Relaxed point defects in LaScSe3 (Pnma)

Each is one defect in a periodic cell, named by the atoms that it adds and removes. Nearby atoms may have rearranged, and its site needn't be the most stable one. Unless it was free, the lattice is the bulk crystal's, which may come from another functional.

One Se vacancy (La12Sc12Se35, charge +2), relaxed in r2SCAN:
59
Lattice="-7.5509 0 6.83 0 -10.0633 6.83 7.5509 10.0633 6.83" pbc="T T T"
Sc -0.006 0.005 3.458
Se 0.275 -2.511 4.274
Se 2.36 4.47 4.642
Se 2.361 0.622 4.65
Se -1.402 -5.646 5.609
Se -1.45 0.659 5.642
Se -3.449 -2.605 5.863
La 0.661 -7.563 6.543
La 0.762 2.527 6.601
Sc -3.752 -0.247 6.683
Sc 3.753 0.006 6.887
Sc 3.771 5.068 6.862
La -0.711 -2.595 7.122
Se 3.58 2.525 7.621
Se 1.469 -4.569 8.042
Se 1.414 -0.642 8.043
Se -6.078 -0.468 8.034
Se 1.38 5.599 8.024
Se -2.379 -4.454 9.023
Se -2.416 -0.519 8.958
Se 5.203 5.643 9.047
Se 5.187 9.489 9.05
Se -0.194 -7.552 9.396
Se -0.357 2.509 9.389
La -4.536 -2.476 9.911
La 2.994 7.53 9.9
La 3.005 -2.557 10.046
Sc -7.538 -5.028 10.234
Sc 0.001 -0.004 10.227
Sc -0.013 5.034 10.242
Sc -0.017 -5.047 10.273
La -2.993 -7.547 10.438
La 4.521 2.514 10.481
La -2.966 2.538 10.806
Se 0.19 -2.529 11.06
Se 0.245 7.552 11.087
Se 2.357 0.579 11.437
Se 2.344 4.411 11.433
Se -5.17 -9.395 11.502
Se -5.171 -5.711 11.518
Se 6.129 0.605 12.439
Se -1.457 -5.674 12.476
Se -1.389 0.573 12.48
Se -1.379 4.477 12.494
Se -3.472 -2.435 12.697
Se 4.03 -2.509 12.847
La 0.777 2.504 13.4
Sc -3.773 -4.785 13.539
Sc 3.764 4.984 13.647
Sc 3.769 -0.001 13.654
La -0.742 -2.488 13.937
La -0.738 7.602 13.935
Se 3.544 2.507 14.478
Se 1.42 -0.578 14.883
Se 1.433 5.661 14.87
Se -2.432 -4.52 15.82
Se -2.384 -0.625 15.892
Se -0.238 2.519 16.232
Sc -0.01 0.001 17.071

One La vacancy (La11Sc12Se36, charge -3), loosely relaxed in r2SCAN:
59
Lattice="-7.5509 0 6.83 0 -10.0633 6.83 7.5509 10.0633 6.83" pbc="T T T"
Sc 0.049 0.04 3.496
Se 0.228 -2.536 4.237
Se 2.486 0.447 4.484
Se 2.479 4.559 4.506
Se -1.412 -5.66 5.602
Se -1.412 0.597 5.622
Se -3.553 -2.533 5.985
La 0.797 -7.548 6.593
Sc -3.705 0.018 6.786
Sc 3.651 0.028 6.836
Sc 3.658 5.005 6.833
Sc -3.758 -5.049 6.853
La -0.762 -2.533 7.075
La 6.751 7.541 7.14
Se 3.419 2.515 7.574
Se -4 2.504 7.742
Se 1.369 -4.513 7.996
Se -6.168 -0.585 7.999
Se 1.427 -0.745 8.105
Se 1.412 5.763 8.094
Se -2.353 -4.416 9.025
Se -2.313 -0.622 8.997
Se 5.188 9.475 9.016
Se 5.145 5.616 9.061
Se -0.259 -7.56 9.365
Se -0.169 2.519 9.59
La 3.013 -2.633 9.98
La -4.532 -2.453 9.977
La 2.985 7.601 9.976
Sc 0.013 0.001 10.232
Sc 0.007 5.034 10.241
Sc 0.034 -5.086 10.336
La 4.501 2.542 10.326
La -2.957 -7.556 10.567
La -2.958 2.51 10.604
Se 0.257 -2.531 11.125
Se 0.237 7.584 11.149
Se -5.191 -9.454 11.438
Se -5.199 -5.668 11.442
Se 2.409 0.589 11.438
Se 2.4 4.464 11.455
Se 6.113 0.688 12.417
Se -1.416 -5.673 12.46
Se -1.422 0.502 12.499
Se -1.414 4.529 12.508
Se -3.576 -2.529 12.822
Se 4.012 -2.489 12.824
La 0.744 2.505 13.219
Sc -3.709 -5.066 13.609
Sc 3.784 0.035 13.66
La -0.804 -2.492 13.907
Se 3.451 2.527 14.571
Se 1.391 -0.572 14.863
Se 1.411 5.658 14.872
Se -2.306 -4.431 15.823
Se -2.406 -0.593 15.883
Se -0.257 2.523 16.117
Sc -0.042 0.024 17.063
Sc -0.004 5.009 17.059

One interstitial Se atom (La12Sc12Se37, charge -2), loosely relaxed in r2SCAN:
61
Lattice="-7.5509 0 6.83 0 -10.0633 6.83 7.5509 10.0633 6.83" pbc="T T T"
Sc 0.077 -0.001 3.297
Se 0.299 -2.562 4.21
Se 2.414 0.582 4.574
Se 2.389 4.381 4.596
Se -1.327 0.297 5.442
Se -1.446 -5.574 5.563
Se -3.571 -2.433 6.071
La 0.59 -7.558 6.414
La 0.688 2.491 6.551
Sc 3.751 5.014 6.782
Sc -3.75 -4.976 6.858
La -0.769 -2.44 7.016
Sc -3.694 0.332 6.999
Se -2.193 2.513 7.319
Se 3.514 2.505 7.655
Se 1.428 -4.313 7.968
Se -6.124 -0.721 7.979
Se 1.409 -0.542 8.023
Se 1.418 5.649 8.041
Se -4.908 2.519 8.246
Se -2.318 -4.35 8.993
Se 5.19 5.578 9.021
Se 5.204 9.377 8.991
Se -2.312 -0.572 9.118
Se -0.454 -7.553 9.315
Se 0.068 2.54 9.662
La 3.045 -2.503 9.877
La -4.496 -2.499 9.983
Sc 0.084 -5.035 10.134
La 3.067 7.51 10.059
Sc -7.499 -5.048 10.231
Sc 0.065 -0.009 10.296
La -2.889 2.517 10.349
Sc 0.045 5.076 10.285
La 4.557 2.539 10.437
La -2.998 -7.542 10.62
Se 0.367 -2.494 11.087
Se 0.292 7.572 11.143
Se -5.16 -9.434 11.51
Se -5.163 -5.669 11.521
Se 2.45 0.601 11.469
Se 2.45 4.505 11.46
Se -1.304 -5.331 12.288
Se 6.089 0.568 12.373
Se -1.353 0.583 12.493
Se -1.367 4.453 12.491
Se 4.034 -2.536 12.738
Se -3.581 -2.574 12.864
La 0.834 2.536 13.317
Sc -3.765 -0.025 13.598
Sc 3.786 -0.021 13.685
Sc -3.685 -5.369 13.819
La -0.788 -2.534 13.837
La -0.783 7.481 13.938
Se 3.535 2.515 14.571
Se 1.45 -0.663 14.882
Se 1.425 5.586 14.863
Se -2.329 -0.595 15.833
Se -2.31 -4.431 15.925
Se -0.206 2.497 16.195
Sc 0.047 -0.01 17.047

One interstitial La atom (La13Sc12Se36, charge +3), loosely relaxed in r2SCAN:
61
Lattice="-7.5509 0 6.83 0 -10.0633 6.83 7.5509 10.0633 6.83" pbc="T T T"
Sc -0.043 -0.119 3.316
Se 0.258 -2.553 4.237
Se 2.479 0.36 4.497
Se 2.482 4.589 4.492
Se -1.428 -5.606 5.579
Se -1.423 0.576 5.58
La 1.083 2.48 5.766
Se -3.549 -2.485 6.003
La 0.624 -7.544 6.539
Sc -3.766 -5.018 6.812
Sc -3.96 -0.058 6.782
Sc 3.725 -0.155 6.913
Sc 3.709 5.109 6.915
La -0.767 -2.459 7.034
Se 3.536 2.47 7.406
La -1.591 2.509 7.809
Se -4.309 2.503 7.939
Se 1.345 -4.41 7.972
Se -6.215 -0.64 7.975
Se 1.318 5.489 8.04
Se 1.367 -0.582 8.074
Se -2.356 -4.402 9.022
Se -2.308 -0.394 8.986
Se 5.128 5.613 9.089
Se 5.157 9.483 9.057
Se -0.117 -7.575 9.539
La -4.533 -2.501 9.932
La 3.026 -2.592 10.005
La 2.971 7.54 9.999
Sc -0.043 -4.983 10.13
Se -0.006 2.492 10.115
La -3.048 -7.582 10.356
Sc 0.041 -0.143 10.382
La 4.507 2.538 10.444
Sc 0.011 5.135 10.375
Se 0.19 7.61 11.089
Se 0.269 -2.602 11.177
La -2.879 2.466 11.162
Se -5.215 -9.417 11.443
Se -5.21 -5.712 11.42
Se 2.434 0.515 11.441
Se 2.416 4.525 11.448
Se -1.454 -5.706 12.37
Se 6.101 0.624 12.4
Se -1.354 0.391 12.641
Se -1.367 4.577 12.626
Se -3.503 -2.592 12.778
Se 3.98 -2.52 12.837
La 0.818 2.499 13.319
Sc -3.944 -4.999 13.58
Sc 3.784 -0.012 13.647
La -0.804 7.477 13.922
La -0.749 -2.517 14.013
Se 3.568 2.524 14.421
Se 1.437 -0.615 14.896
Se 1.44 5.641 14.875
Se -2.319 -4.671 15.794
Se -2.416 -0.654 15.919
Se -0.315 2.515 16.118
Sc -0.021 0.054 17.036
Sc -0.007 4.995 17.026

One interstitial Sc atom (La12Sc13Se36, charge +3), loosely relaxed in r2SCAN:
61
Lattice="-7.5509 0 6.83 0 -10.0633 6.83 7.5509 10.0633 6.83" pbc="T T T"
Sc -0.023 -0.053 3.349
Se 0.276 -2.506 4.293
Se 2.445 0.481 4.557
Se 2.41 4.515 4.603
Se -1.428 -5.575 5.62
Se -1.453 0.541 5.608
Se -3.534 -2.553 5.943
La 1.128 2.481 6.293
La 0.63 -7.521 6.541
Sc -4.018 -0.182 6.742
Sc 3.786 5.09 6.894
La -0.767 -2.533 7.086
Sc -1.904 2.157 7.535
Se 3.719 2.487 7.527
Se -6.212 -0.648 8.022
Se 1.432 -0.631 8.011
Se -4.296 2.501 7.987
Se 1.42 5.603 8.031
Se 1.354 -4.445 8.069
Se -2.351 -0.408 8.916
Se 5.176 9.49 9.038
Se -2.378 -4.452 9.081
Se 5.181 5.634 9.069
Se -0.148 2.516 9.361
Se -0.184 -7.567 9.502
La 3 7.559 9.938
La -4.525 -2.506 9.993
La 3.008 -2.549 10.014
Sc -0.032 -5.044 10.243
Sc -7.533 -5.019 10.253
Sc 0.051 -0.065 10.255
Sc 0.017 5.106 10.272
La -3.059 -7.55 10.366
La 4.522 2.544 10.493
La -2.942 2.542 10.922
Se 0.193 -2.563 11.113
Se 0.237 7.584 11.064
Se -5.215 -9.408 11.443
Se 2.369 0.582 11.414
Se -5.19 -5.671 11.498
Se 2.341 4.42 11.457
Se 6.116 0.606 12.421
Se -1.338 0.531 12.476
Se -1.321 4.5 12.52
Se -1.46 -5.881 12.619
Se -3.453 -2.583 12.78
Se 4.005 -2.516 12.825
La 0.8 2.491 13.455
Sc 3.78 -0.01 13.62
Sc -3.877 -4.991 13.696
Sc -3.745 -0.115 13.678
Sc 3.749 5.019 13.658
La -0.778 7.49 13.895
La -0.723 -2.49 14.008
Se 3.592 2.511 14.419
Se 1.428 -0.556 14.874
Se 1.434 5.644 14.899
Se -2.364 -4.492 15.872
Se -2.387 -0.616 15.886
Se -0.256 2.542 16.242
Sc -0.026 0.035 17.054
